Relaxed point defects in Ba2In2Si3O10S (Pca21)

Each is one defect in a periodic cell, named by the atoms that it adds and removes. Nearby atoms may have rearranged, and its site needn't be the most stable one. Unless it was free, the lattice is the bulk crystal's, which may come from another functional.

In in place of one O atom (Ba16In17O79S8Si24, charge -2, atomic moments summing to 0.7 μB), relaxed in r2SCAN:
144
Lattice="0 5.3066 -8.8117 0 -5.3066 -8.8117 -23.1236 0 0" pbc="T T T"
O -18.474 -0.173 -16.972
S -15.063 -0.078 -16.098
S -3.591 -0.041 -16.068
O -8.84 0.246 -14.695
Ba -6.363 -0.799 -14.565
O -20.739 -0.371 -14.641
Ba -17.807 0.881 -14.607
O -0.253 1.268 -14.058
O -11.776 -1.209 -14.023
Ba -13.589 0.783 -13.387
Ba -2.063 -0.603 -13.204
In -10.006 -0.746 -13.03
In -21.598 0.714 -13.004
O -16.121 -0.36 -12.867
Si -16.25 -1.959 -12.824
O -4.633 0.293 -12.76
O -6.125 -2.698 -12.669
Si -4.681 1.892 -12.708
O -6.144 2.58 -12.7
O -17.461 2.719 -12.403
O -11.109 0.84 -12.262
O -17.616 -2.547 -12.16
O -22.737 -0.869 -12.154
O -15.049 -2.584 -11.845
O -14.941 2.875 -11.767
In -7.967 -3.004 -11.69
S -7.895 -0.146 -11.705
In -7.961 2.306 -11.68
In -19.503 2.916 -11.608
S -19.45 0.405 -11.476
O -12.569 -2.629 -11.36
In -19.636 -2.208 -11.387
O -21.955 2.211 -11.425
O -1.458 2.7 -11.41
O -3.923 -2.944 -11.303
O -1.353 -2.571 -11.266
O -9.965 -2.362 -11.17
O -4.016 2.32 -11.236
O -12.481 2.769 -11.24
Si -23.063 3.354 -11.162
Si -11.191 -3.463 -11.082
O -21.904 -3.237 -11.069
O -9.914 2.936 -11.101
Si -22.928 -1.981 -10.991
Si -11.15 1.847 -11
Si -13.955 -2.056 -10.737
O -13.956 -0.46 -10.622
Ba -16.314 0.906 -10.566
Si -13.862 3.314 -10.578
Si -2.595 2.006 -10.465
Si -2.557 -3.296 -10.446
O -2.389 0.426 -10.282
Ba -5.135 -0.748 -10.12
O -7.152 -2.629 -9.739
O -7.162 2.677 -9.737
O -11.246 -4.184 -9.64
O -19.01 -3.149 -9.561
O -11.177 1.1 -9.577
O -22.993 3.808 -9.602
O -22.956 -1.267 -9.529
O -14.296 -2.881 -9.371
O -19.738 3.148 -9.417
O -14.273 2.389 -9.326
O -2.82 -2.43 -9.092
Ba -21.57 1.129 -9.115
O -2.754 2.892 -9.112
Ba -9.222 -0.669 -8.917
Ba -20.989 -4.796 -8.836
Ba -9.445 4.523 -8.812
O -17.138 2.908 -8.691
In -13.081 -4.675 -8.641
In -1.505 4.671 -8.585
In -1.547 -0.676 -8.516
In -12.942 0.247 -8.541
Si -18.287 -2.208 -8.45
In -18.634 0.28 -8.38
O -6.873 -4.948 -8.34
Si -6.878 -3.352 -8.301
O -6.768 0.392 -8.312
Si -6.811 1.988 -8.304
Si -18.587 3.541 -8.324
O -16.88 -2.896 -7.994
O -11.402 -1.339 -8.005
O -0.36 -4.347 -7.918
O -11.894 4.34 -7.886
O -5.488 2.746 -7.732
O -5.57 -2.627 -7.648
O -0.523 0.934 -7.621
In -14.99 -1.968 -7.451
S -16.148 0.269 -7.48
In -15.261 2.785 -7.439
O -8.152 -2.866 -7.321
S -3.665 -0.05 -7.282
O -8.043 2.463 -7.278
In -3.518 -2.912 -7.105
In -3.468 2.406 -7.143
O -19.277 -2.295 -7.047
O -13.135 -3.071 -6.908
O -21.882 -2.594 -6.927
O -21.896 2.747 -6.85
O -1.417 -2.166 -6.766
O -10.569 2.407 -6.821
O -19.209 3.036 -6.834
Si -0.225 -3.308 -6.687
Si -11.764 -2.198 -6.715
O -1.412 3.243 -6.734
O -10.633 -3.38 -6.577
O -13.242 2.353 -6.59
Si -11.952 3.324 -6.631
Si -0.267 2.086 -6.521
Si -9.165 1.929 -6.176
Si -9.103 -3.495 -6.114
Si -20.604 -1.947 -6.121
O -9.056 0.333 -5.99
Si -20.596 3.345 -6.006
O -20.783 -0.379 -5.832
Ba -6.452 -0.782 -5.735
O -15.573 -2.481 -5.438
O -16.048 2.612 -5.438
O -11.792 -1.361 -5.314
Ba -18.139 0.922 -5.217
O -3.79 2.59 -5.079
O -3.801 -2.663 -5.04
O -0.293 1.5 -5.029
O -8.805 -2.497 -4.855
O -20.345 -2.871 -4.806
O -8.837 2.797 -4.84
O -20.444 2.456 -4.661
Ba -13.688 0.709 -4.56
Ba -2.171 -0.515 -4.483
In -10.051 -0.753 -4.297
In -21.665 0.725 -4.092
Si -16.084 -1.85 -4.037
O -16.117 -0.259 -3.907
O -4.705 0.297 -3.923
Si -4.676 1.897 -3.902
O -11.162 0.808 -3.517
O -22.974 -0.757 -3.402
S -8.005 -0.138 -2.861
S -19.638 0.008 -2.784
O -13.888 -0.395 -1.604
O -2.42 0.418 -1.497
Ba -5.174 -0.729 -1.281
Ba -16.657 0.63 -1.252

In in place of one S atom (Ba16In17O80S7Si24, charge +1), loosely relaxed in r2SCAN:
144
Lattice="0 5.3066 -8.8117 0 -5.3066 -8.8117 -23.1236 0 0" pbc="T T T"
S -3.542 -0.018 -16.137
S -15.089 0.11 -16.063
O -9.106 0.444 -14.775
Ba -17.896 0.938 -14.735
Ba -6.37 -0.739 -14.58
O -20.5 -0.516 -14.474
O -0.276 1.208 -14.195
O -11.812 -1.157 -14.019
O -8.864 -2.38 -13.609
Ba -2.161 -0.655 -13.241
Ba -13.58 0.752 -13.226
In -21.72 0.706 -13.104
In -10.023 -0.59 -13.029
O -4.686 0.398 -12.818
Si -4.715 1.994 -12.772
Si -16.473 -2.049 -12.572
O -17.589 2.667 -12.579
O -6.143 2.732 -12.56
O -6.14 -2.542 -12.483
O -17.05 -0.518 -12.477
O -17.628 -3.135 -12.26
O -22.624 -0.994 -12.326
O -11.185 0.972 -12.248
S -7.984 -0.002 -11.673
In -8.027 2.439 -11.662
In -8.049 -2.861 -11.65
In -19.506 2.635 -11.646
In -19.73 -2.786 -11.49
In -19.101 -0.218 -11.532
O -15.23 2.861 -11.455
O -3.796 -2.822 -11.438
O -1.248 -2.616 -11.369
O -15.353 -2.239 -11.369
O -1.265 2.45 -11.405
O -3.836 2.459 -11.429
O -12.753 -2.507 -11.337
O -21.764 1.994 -11.274
O -12.682 2.793 -11.268
O -10.105 -2.128 -11.189
Si -22.922 3.165 -11.154
O -21.854 -3.327 -11.137
Si -11.282 -3.259 -11.087
Si -22.854 -2.021 -11.089
O -10.056 3.157 -11.148
Si -11.23 2.031 -11.03
Si -2.492 -3.282 -10.55
Si -14.007 -1.891 -10.496
Si -2.55 1.952 -10.537
Si -13.98 3.377 -10.493
O -2.509 0.359 -10.351
O -13.918 -0.293 -10.307
Ba -5.19 -0.74 -10.156
Ba -16.429 0.892 -9.959
O -7.445 -2.521 -9.655
O -22.838 -1.236 -9.666
O -7.383 2.801 -9.688
O -22.901 3.845 -9.684
O -11.277 -3.965 -9.632
O -11.238 1.341 -9.567
O -19.099 -3.204 -9.451
O -19.014 2.55 -9.534
O -14.196 -2.806 -9.169
O -2.683 -2.425 -9.187
O -18.51 -0.59 -9.175
O -2.702 2.863 -9.202
O -14.242 2.506 -9.139
Ba -21.014 -4.983 -8.826
Ba -9.374 -0.655 -8.807
Ba -21.06 0.731 -8.756
Ba -9.373 4.661 -8.822
In -1.518 4.639 -8.709
In -13.007 -4.584 -8.619
In -1.482 -0.641 -8.641
In -12.981 0.758 -8.55
Si -18.428 -2.072 -8.512
O -6.866 -4.864 -8.369
O -6.866 0.452 -8.367
Si -6.845 -3.268 -8.333
Si -6.852 2.048 -8.341
Si -18.404 3.241 -8.2
O -18.368 4.835 -8.211
O -16.958 -2.618 -8.088
O -0.331 -4.401 -8.041
O -5.435 -2.535 -8.001
O -5.456 2.783 -7.955
O -0.337 0.962 -7.869
O -16.995 2.495 -7.867
O -11.892 4.433 -7.891
O -11.888 -0.851 -7.85
S -3.541 -0.029 -7.284
In -3.487 -2.886 -7.242
In -15.011 -2.33 -7.246
S -15.088 0.111 -7.2
In -3.513 2.414 -7.223
O -7.838 -2.767 -7.085
O -21.845 -2.69 -7.069
O -19.255 -2.083 -7.065
O -7.904 2.554 -7.143
In -15.077 2.989 -7.134
O -19.421 2.729 -6.983
O -10.382 -2.69 -6.915
O -1.371 -2.176 -6.86
O -10.442 2.582 -6.88
Si -0.235 -3.349 -6.822
O -12.981 -3.068 -6.765
O -21.983 2.826 -6.815
O -1.48 3.141 -6.78
O -13.05 2.299 -6.709
Si -11.814 -1.921 -6.646
Si -0.31 2.013 -6.637
Si -11.838 3.412 -6.646
Si -20.661 -1.978 -6.198
Si -9.079 -3.265 -6.127
Si -9.102 2.037 -6.136
O -20.876 -0.404 -5.984
O -9.102 0.44 -5.968
Si -20.634 3.206 -5.971
Ba -6.374 -0.724 -5.771
Ba -17.998 0.649 -5.591
O -15.49 -2.726 -5.24
O -4.005 -2.565 -5.227
O -11.823 -1.232 -5.182
O -0.351 1.282 -5.196
O -4.051 2.761 -5.217
O -15.705 2.844 -5.121
O -20.403 -2.952 -4.915
O -8.884 -2.382 -4.78
O -20.448 2.174 -4.746
Ba -2.217 -0.657 -4.419
Ba -13.678 0.765 -4.384
In -10.05 -0.589 -4.222
In -21.764 0.531 -4.206
Si -16.145 -1.959 -3.958
O -16.119 -0.364 -3.976
O -4.722 0.42 -3.972
Si -4.724 2.018 -3.931
O -22.854 -1.095 -3.561
O -11.214 0.992 -3.493
S -19.674 -0.199 -2.864
S -8.001 0.006 -2.876
O -2.405 0.421 -1.62
O -13.979 -0.333 -1.528
Ba -5.196 -0.722 -1.346
Ba -16.736 0.654 -1.311

In in place of one S atom (Ba16In17O80S7Si24, charge +3), relaxed in r2SCAN:
144
Lattice="0 5.3066 -8.8117 0 -5.3066 -8.8117 -23.1236 0 0" pbc="T T T"
S -15.064 0.026 -16.122
S -3.541 0 -16.137
Ba -17.814 0.762 -15.105
O -9.104 0.401 -14.782
Ba -6.377 -0.74 -14.573
O -20.437 -0.388 -14.426
O -0.367 1.235 -14.1
O -11.835 -1.198 -14.05
O -8.878 -2.416 -13.599
O -20.366 2.378 -13.526
Ba -2.233 -0.679 -13.215
Ba -13.592 0.699 -13.249
In -21.793 0.804 -13.07
In -10.034 -0.623 -13.045
O -16.744 -0.439 -12.795
O -4.671 0.429 -12.793
Si -4.686 2.025 -12.755
Si -16.384 -2.03 -12.69
O -6.109 -2.539 -12.421
O -6.091 2.766 -12.425
O -17.729 -2.838 -12.272
O -11.222 0.925 -12.272
O -17.789 2.192 -12.288
O -22.495 -0.889 -12.201
In -18.69 0.085 -12.079
In -8.044 -2.881 -11.652
S -8.003 -0.015 -11.688
In -8.037 2.424 -11.656
In -19.717 -2.635 -11.561
In -19.661 3.027 -11.551
O -3.699 -2.781 -11.498
O -3.671 2.513 -11.511
O -15.304 2.656 -11.517
O -12.771 -2.56 -11.353
O -15.339 -2.249 -11.446
O -1.165 -2.573 -11.334
O -1.106 2.454 -11.325
O -12.746 2.717 -11.307
O -10.119 -2.164 -11.193
O -21.609 2.091 -11.175
O -10.107 3.139 -11.192
Si -11.284 -3.296 -11.115
O -21.732 -3.166 -11.106
Si -11.259 1.997 -11.064
Si -22.83 3.253 -11.079
Si -22.823 -1.928 -11.007
Si -14.071 3.249 -10.552
Si -2.444 -3.246 -10.549
Si -14.007 -1.95 -10.502
Si -2.462 1.98 -10.537
O -2.443 0.386 -10.353
O -13.944 -0.365 -10.254
Ba -5.214 -0.744 -10.16
Ba -16.401 0.737 -9.794
O -11.317 -4.026 -9.669
O -7.467 -2.531 -9.664
O -7.46 2.779 -9.664
O -19.227 -2.655 -9.561
O -22.819 -1.225 -9.553
O -11.256 1.317 -9.596
O -19.033 2.417 -9.639
O -22.813 3.99 -9.645
O -14.285 -2.911 -9.215
O -2.656 -2.399 -9.182
O -14.303 2.398 -9.175
O -2.639 2.886 -9.203
Ba -21.061 -4.701 -8.838
Ba -9.361 -0.677 -8.812
Ba -9.368 4.635 -8.823
In -13.022 -4.673 -8.694
Ba -21.027 0.647 -8.722
In -1.518 4.689 -8.684
In -1.501 -0.582 -8.592
In -12.944 0.707 -8.545
O -18.419 4.827 -8.543
O -6.865 -4.874 -8.376
O -18.419 -0.342 -8.42
O -6.862 0.432 -8.371
Si -18.434 3.236 -8.353
Si -6.866 -3.278 -8.344
Si -18.434 -1.933 -8.34
Si -6.859 2.028 -8.346
O -17.005 -2.692 -8.153
O -0.326 -4.362 -7.953
O -5.463 -2.525 -8.015
O -5.448 2.775 -8.034
O -11.91 -0.937 -7.88
O -17.021 2.55 -7.933
O -11.931 4.36 -7.935
O -0.27 0.997 -7.825
In -3.529 -2.864 -7.258
S -3.529 0.001 -7.259
In -15.049 -2.408 -7.236
In -3.531 2.444 -7.246
In -15.042 2.905 -7.173
O -7.879 -2.785 -7.108
S -15.066 0.022 -7.127
O -7.86 2.521 -7.1
O -19.434 2.889 -7.063
O -19.294 -2.395 -6.981
O -10.44 -2.779 -6.89
O -21.876 -2.682 -6.862
O -10.419 2.566 -6.903
O -1.406 -2.14 -6.803
O -21.988 2.947 -6.764
O -1.487 3.16 -6.754
Si -0.296 -3.316 -6.727
O -13.063 -3.086 -6.738
O -13.033 2.22 -6.739
Si -11.831 3.363 -6.671
Si -11.846 -1.973 -6.647
Si -0.292 2.072 -6.618
Si -9.095 -3.307 -6.132
Si -20.621 -2.026 -6.071
Si -9.092 2.008 -6.135
O -9.121 0.409 -5.98
Si -20.617 3.346 -6.004
O -20.701 -0.432 -5.912
Ba -6.381 -0.74 -5.762
Ba -17.954 0.706 -5.733
O -15.861 -2.889 -5.291
O -4.069 -2.529 -5.256
O -11.846 -1.257 -5.194
O -0.287 1.337 -5.169
O -15.748 2.596 -5.188
O -4.096 2.784 -5.248
O -8.876 -2.416 -4.791
O -20.383 2.346 -4.742
Ba -2.22 -0.672 -4.395
Ba -13.646 0.61 -4.36
In -10.044 -0.625 -4.238
In -21.719 0.603 -4.241
O -4.685 0.432 -3.966
Si -16.396 -2.243 -3.9
O -16.564 -0.66 -3.885
Si -4.703 2.029 -3.933
O -22.709 -1.069 -3.537
O -11.234 0.958 -3.525
S -8.016 -0.013 -2.884
S -19.597 0.065 -2.872
O -14.113 -0.455 -1.61
O -2.326 0.459 -1.625
Ba -5.229 -0.742 -1.366
Ba -16.653 0.711 -1.411

In in place of one S atom (Ba16In17O80S7Si24, charge -1), loosely relaxed in r2SCAN:
144
Lattice="0 5.3066 -8.8117 0 -5.3066 -8.8117 -23.1236 0 0" pbc="T T T"
O -18.361 -0.353 -16.987
S -3.626 -0.059 -16.058
S -15.118 0.098 -16.114
O -20.641 -0.504 -14.929
O -9.132 0.41 -14.741
Ba -17.97 0.87 -14.658
Ba -6.409 -0.724 -14.513
O -0.403 1.171 -14.068
O -11.779 -1.299 -14.03
O -8.877 -2.418 -13.538
Ba -2.263 -0.74 -13.247
Ba -13.728 0.564 -13.234
In -21.763 0.445 -13.125
In -10.079 -0.621 -13.004
O -17.545 -2.812 -12.74
Si -16.207 -1.913 -12.714
O -16.4 -0.312 -12.716
O -4.732 0.419 -12.721
Si -4.693 2.016 -12.7
O -22.992 -1.242 -12.498
O -6.147 -2.558 -12.283
O -11.249 0.952 -12.297
O -6.021 2.747 -12.098
In -19.503 -2.594 -11.703
S -8.005 -0.015 -11.681
In -19.48 0.086 -11.673
O -3.427 2.5 -11.713
In -19.411 2.856 -11.677
In -8.114 -2.894 -11.58
O -3.68 -2.771 -11.593
In -8.068 2.429 -11.562
O -15.431 2.955 -11.361
O -1.159 -3.036 -11.258
O -12.818 -2.588 -11.321
O -15.448 -2.313 -11.268
O -12.828 2.713 -11.312
O -21.684 -3.248 -11.245
Si -22.894 -2.152 -11.178
O -10.176 -2.114 -11.174
O -10.175 3.163 -11.203
Si -11.328 -3.276 -11.062
Si -11.343 2.015 -11.086
O -0.899 2.379 -11.128
Si -22.721 3.404 -10.935
O -21.356 2.582 -10.689
Si -2.358 1.96 -10.56
Si -2.552 -3.375 -10.546
Si -14.061 -1.943 -10.47
Si -14.086 3.357 -10.49
O -2.503 0.365 -10.38
O -13.919 -0.346 -10.334
Ba -5.18 -0.739 -10.167
Ba -16.583 0.773 -10.026
O -22.899 -1.312 -9.774
O -18.259 2.855 -9.794
O -18.775 -2.939 -9.651
O -11.3 -3.966 -9.601
O -11.303 1.323 -9.623
O -22.987 4.263 -9.592
O -7.702 -2.626 -9.543
O -7.73 2.668 -9.506
O -2.736 2.864 -9.254
O -2.758 -2.445 -9.227
O -14.218 -2.815 -9.114
O -14.3 2.481 -9.131
Ba -20.982 -4.648 -8.806
Ba -9.428 -0.598 -8.827
Ba -21.078 0.658 -8.782
Ba -9.426 4.708 -8.836
In -1.517 -0.719 -8.708
In -13.034 -4.622 -8.594
In -13.027 0.696 -8.586
In -1.61 4.694 -8.62
O -18.486 -0.443 -8.517
O -6.897 -4.952 -8.364
Si -18.415 -2.039 -8.352
Si -6.888 -3.353 -8.333
O -6.892 0.351 -8.341
Si -6.897 1.95 -8.307
Si -18.281 3.356 -8.261
O -5.44 -2.64 -8.235
O -5.448 2.666 -8.213
O -0.443 -4.332 -7.934
O -11.874 -0.896 -7.854
O -0.43 0.856 -7.913
O -11.867 4.406 -7.879
O -17.026 -2.635 -7.73
O -17.047 2.605 -7.486
O -19.618 2.712 -7.472
In -3.587 -2.912 -7.255
S -3.588 -0.089 -7.282
In -3.579 2.345 -7.288
O -19.575 -2.48 -7.234
In -14.993 -2.372 -7.17
S -15.09 0.095 -7.244
In -15.012 2.944 -7.108
O -7.681 -2.89 -6.939
O -10.263 -2.659 -6.917
O -22.093 -2.533 -6.881
O -7.685 2.408 -6.907
O -10.278 2.624 -6.941
O -22.092 2.694 -6.947
O -12.89 -3.15 -6.787
O -12.91 2.175 -6.814
O -1.586 3.006 -6.751
Si -0.38 -3.348 -6.667
O -1.581 -2.227 -6.741
Si -11.761 -1.978 -6.662
Si -0.379 1.898 -6.672
Si -11.761 3.331 -6.685
Si -20.684 3.207 -6.294
Si -20.735 -1.963 -6.168
Si -9.023 -3.301 -6.077
O -20.758 -0.351 -6.079
Si -9.046 1.998 -6.073
O -9.141 0.404 -5.919
Ba -18.017 0.607 -5.77
Ba -6.397 -0.726 -5.718
O -4.373 -2.57 -5.315
O -4.32 2.731 -5.322
O -11.77 -1.289 -5.198
O -0.332 1.153 -5.241
O -15.194 -2.571 -5.11
O -20.371 2.29 -4.992
O -15.119 2.901 -5.017
O -20.446 -2.747 -4.811
O -8.806 -2.42 -4.728
Ba -2.137 -0.716 -4.403
Ba -13.627 0.69 -4.437
In -21.645 0.608 -4.25
In -10.062 -0.644 -4.178
O -17.624 -2.373 -4.138
Si -16.121 -1.829 -3.99
O -16.061 -0.228 -3.966
O -4.733 0.413 -3.951
Si -4.772 2.007 -3.931
O -22.775 -0.982 -3.459
O -11.184 0.964 -3.449
S -7.986 -0.039 -2.864
S -19.538 0.063 -2.907
O -13.946 -0.358 -1.521
O -2.696 0.349 -1.521
Ba -5.18 -0.77 -1.345
Ba -16.732 0.663 -1.344

In in place of one S atom (Ba16In17O80S7Si24, charge +2, atomic moments summing to 0.7 μB), loosely relaxed in r2SCAN:
144
Lattice="0 5.3066 -8.8117 0 -5.3066 -8.8117 -23.1236 0 0" pbc="T T T"
S -3.543 -0.016 -16.152
S -15.097 0.097 -16.04
O -9.107 0.426 -14.775
Ba -17.903 0.914 -14.776
Ba -6.369 -0.747 -14.585
O -20.5 -0.48 -14.525
O -0.261 1.246 -14.165
O -11.833 -1.144 -14.007
O -8.869 -2.396 -13.613
Ba -2.18 -0.644 -13.245
Ba -13.537 0.819 -13.233
In -21.703 0.715 -13.124
In -10.02 -0.609 -13.027
O -4.672 0.403 -12.812
Si -4.69 1.998 -12.774
Si -16.488 -2.031 -12.584
O -6.124 -2.552 -12.501
O -17.038 -0.493 -12.489
O -6.108 2.744 -12.526
O -22.591 -0.961 -12.309
O -17.592 2.499 -12.318
O -17.678 -3.05 -12.159
O -11.175 0.951 -12.219
In -8.03 -2.876 -11.662
S -7.979 -0.017 -11.677
In -8.004 2.423 -11.667
In -19.57 2.786 -11.635
In -19.749 -2.855 -11.488
O -15.294 -2.236 -11.471
In -19.03 -0.211 -11.511
O -3.757 2.481 -11.472
O -15.137 2.82 -11.536
O -3.784 -2.832 -11.439
O -1.236 -2.588 -11.366
O -1.184 2.406 -11.377
O -12.734 -2.525 -11.324
O -21.666 2.044 -11.284
O -10.088 -2.162 -11.186
O -12.625 2.812 -11.239
O -21.841 -3.28 -11.134
Si -11.268 -3.284 -11.077
Si -22.858 -1.98 -11.076
O -10.017 3.131 -11.136
Si -22.882 3.183 -11.144
Si -11.194 2.015 -11.005
Si -2.478 -3.279 -10.554
Si -13.994 -1.906 -10.51
Si -2.511 1.949 -10.541
Si -13.952 3.366 -10.505
O -2.496 0.355 -10.356
O -13.917 -0.313 -10.287
Ba -5.196 -0.749 -10.153
Ba -16.356 0.894 -9.993
O -7.419 -2.53 -9.674
O -7.362 2.79 -9.693
O -22.864 3.858 -9.674
O -11.281 -3.98 -9.615
O -22.83 -1.215 -9.647
O -19.097 2.517 -9.574
O -19.181 -3.135 -9.462
O -11.221 1.329 -9.541
O -14.255 -2.838 -9.2
O -2.668 -2.431 -9.184
O -18.488 -0.578 -9.244
O -14.248 2.492 -9.156
O -2.676 2.862 -9.209
Ba -21.038 -4.971 -8.8
Ba -9.36 -0.686 -8.807
Ba -9.367 4.637 -8.814
Ba -21.091 0.719 -8.724
In -1.517 4.652 -8.706
In -13.014 -4.591 -8.62
In -1.5 -0.632 -8.632
Si -18.437 -2.041 -8.533
In -12.964 0.758 -8.535
O -6.865 -4.873 -8.369
O -6.865 0.441 -8.361
Si -6.852 -3.277 -8.339
Si -6.857 2.037 -8.338
Si -18.432 3.23 -8.264
O -18.392 4.825 -8.292
O -16.982 -2.633 -8.143
O -0.315 -4.398 -8.007
O -5.452 -2.535 -7.977
O -17.013 2.497 -7.959
O -0.341 0.969 -7.856
O -5.467 2.779 -7.933
O -11.923 4.42 -7.885
O -11.896 -0.859 -7.839
In -3.497 -2.885 -7.251
In -15.047 -2.33 -7.256
S -3.541 -0.024 -7.28
S -15.1 0.104 -7.183
In -3.517 2.423 -7.231
O -7.936 2.543 -7.162
In -15.1 2.973 -7.155
O -7.885 -2.772 -7.123
O -19.235 -2.017 -7.072
O -21.813 -2.69 -7.027
O -19.42 2.746 -7.008
O -10.43 -2.732 -6.885
O -1.357 -2.161 -6.855
O -10.478 2.568 -6.857
Si -0.225 -3.329 -6.802
O -13.038 -3.043 -6.759
O -21.977 2.824 -6.812
O -1.474 3.167 -6.789
O -13.087 2.302 -6.685
Si -11.836 -1.923 -6.633
Si -0.32 2.033 -6.638
Si -11.862 3.413 -6.628
Si -20.631 -1.955 -6.179
Si -9.095 -3.283 -6.131
Si -9.12 2.023 -6.14
O -20.866 -0.384 -5.96
O -9.121 0.425 -5.973
Si -20.629 3.238 -5.994
Ba -6.376 -0.735 -5.775
Ba -17.948 0.731 -5.611
O -15.712 -2.746 -5.283
O -4.003 -2.565 -5.243
O -11.849 -1.246 -5.162
O -0.361 1.316 -5.189
O -15.901 2.769 -5.189
O -4.017 2.759 -5.215
O -20.318 -2.933 -4.894
O -8.876 -2.395 -4.788
O -20.428 2.247 -4.731
Ba -2.231 -0.672 -4.42
Ba -13.68 0.727 -4.355
In -10.043 -0.606 -4.223
In -21.792 0.571 -4.227
O -4.703 0.412 -3.982
Si -16.221 -2.025 -3.911
O -16.258 -0.429 -3.92
Si -4.706 2.01 -3.94
O -22.82 -1.081 -3.554
O -11.229 0.955 -3.476
S -19.659 -0.12 -2.903
S -8.001 -0.006 -2.878
O -2.353 0.426 -1.633
O -14.008 -0.346 -1.533
Ba -5.205 -0.737 -1.355
Ba -16.692 0.659 -1.296

In in place of one S atom (Ba16In17O80S7Si24, charge -2, atomic moments summing to 0.4 μB), relaxed in r2SCAN:
144
Lattice="0 5.3066 -8.8117 0 -5.3066 -8.8117 -23.1236 0 0" pbc="T T T"
O -18.368 -0.325 -16.959
S -3.655 -0.045 -16.05
S -15.1 0.078 -16.104
O -20.745 -0.489 -15.049
O -9.126 0.401 -14.732
Ba -18.025 0.803 -14.574
Ba -6.414 -0.724 -14.511
O -0.441 1.187 -14.081
O -11.765 -1.318 -14.028
O -8.869 -2.429 -13.533
Ba -2.256 -0.726 -13.259
In -21.763 0.426 -13.173
Ba -13.725 0.579 -13.229
In -10.077 -0.638 -12.998
O -17.491 -2.799 -12.762
Si -16.144 -1.926 -12.717
O -16.252 -0.321 -12.708
O -4.748 0.423 -12.713
Si -4.697 2.02 -12.7
O -23.027 -1.251 -12.525
O -6.155 -2.556 -12.277
O -11.228 0.941 -12.286
O -6.027 2.746 -12.094
In -19.449 -2.523 -11.743
S -8 -0.024 -11.673
O -3.433 2.515 -11.721
In -19.4 2.807 -11.663
In -8.114 -2.905 -11.571
O -3.687 -2.754 -11.613
In -19.606 0.087 -11.618
In -8.069 2.417 -11.555
O -15.409 2.937 -11.362
O -21.695 -3.245 -11.278
O -1.171 -3.052 -11.269
O -12.796 -2.6 -11.309
O -15.412 -2.363 -11.265
O -12.812 2.7 -11.299
Si -22.901 -2.153 -11.201
O -10.164 -2.132 -11.165
O -10.165 3.151 -11.19
Si -11.318 -3.296 -11.053
Si -11.335 2 -11.074
O -0.9 2.417 -11.124
Si -22.72 3.456 -10.931
Si -2.565 -3.364 -10.558
Si -2.355 1.986 -10.563
O -21.346 2.691 -10.628
Si -14.046 -1.961 -10.461
Si -14.08 3.342 -10.482
O -2.517 0.391 -10.39
O -13.904 -0.364 -10.333
Ba -5.17 -0.738 -10.162
Ba -16.654 0.749 -10.07
O -22.939 -1.33 -9.787
O -18.151 2.943 -9.807
O -18.732 -2.895 -9.651
O -11.284 -3.99 -9.595
O -11.291 1.305 -9.613
O -23.037 4.336 -9.614
O -7.719 -2.64 -9.53
O -7.742 2.658 -9.498
O -2.762 2.884 -9.26
O -2.79 -2.428 -9.245
O -14.188 -2.816 -9.093
O -14.288 2.471 -9.122
Ba -20.971 -4.616 -8.846
Ba -9.436 -0.604 -8.819
Ba -21.083 0.638 -8.756
Ba -9.429 4.703 -8.828
In -1.529 -0.723 -8.726
In -13.034 -4.641 -8.586
In -13.033 0.679 -8.587
In -1.632 4.72 -8.616
O -6.904 -4.962 -8.36
O -18.394 -0.445 -8.386
Si -6.89 -3.364 -8.329
Si -18.389 -2.046 -8.312
O -6.904 0.341 -8.345
Si -6.899 1.939 -8.305
Si -18.274 3.388 -8.262
O -5.448 -2.642 -8.24
O -5.454 2.659 -8.223
O -0.481 -4.291 -7.95
O -0.499 0.877 -7.941
O -11.85 4.393 -7.874
O -11.862 -0.906 -7.847
O -17.018 -2.694 -7.696
O -19.638 2.734 -7.531
O -17.069 2.638 -7.435
In -3.589 -2.898 -7.259
S -3.624 -0.087 -7.287
S -15.09 0.086 -7.261
In -3.582 2.341 -7.298
O -19.588 -2.497 -7.232
In -15.013 -2.395 -7.159
In -15.022 2.919 -7.106
O -22.124 2.686 -6.992
O -7.671 -2.904 -6.927
O -10.249 -2.669 -6.919
O -22.106 -2.514 -6.877
O -7.673 2.397 -6.898
O -10.26 2.614 -6.942
O -12.872 -3.172 -6.781
O -12.888 2.153 -6.814
Si -0.392 -3.325 -6.673
O -1.596 -2.197 -6.75
Si -11.754 -1.996 -6.662
Si -0.4 1.901 -6.69
O -1.612 3.015 -6.746
Si -11.751 3.313 -6.684
Si -20.715 3.22 -6.355
Si -20.736 -1.961 -6.159
Si -9.017 -3.311 -6.071
O -20.759 -0.348 -6.091
Si -9.036 1.988 -6.067
O -9.131 0.394 -5.912
Ba -18.033 0.612 -5.758
Ba -6.398 -0.73 -5.719
O -4.395 -2.574 -5.32
O -0.339 1.147 -5.266
O -4.352 2.732 -5.337
O -11.756 -1.312 -5.195
O -15.117 -2.524 -5.091
O -20.386 2.317 -5.046
O -15.056 2.867 -5.016
O -20.469 -2.718 -4.791
O -8.801 -2.431 -4.721
Ba -2.107 -0.701 -4.406
Ba -13.635 0.655 -4.426
In -21.626 0.635 -4.262
O -17.59 -2.386 -4.157
In -10.061 -0.659 -4.176
Si -16.101 -1.828 -3.986
O -4.748 0.419 -3.95
O -16.043 -0.227 -3.942
Si -4.781 2.013 -3.938
O -22.785 -0.95 -3.469
O -11.17 0.949 -3.445
S -7.981 -0.047 -2.861
S -19.522 0.072 -2.924
O -13.924 -0.374 -1.518
O -2.741 0.367 -1.52
Ba -5.182 -0.773 -1.34
Ba -16.772 0.646 -1.334
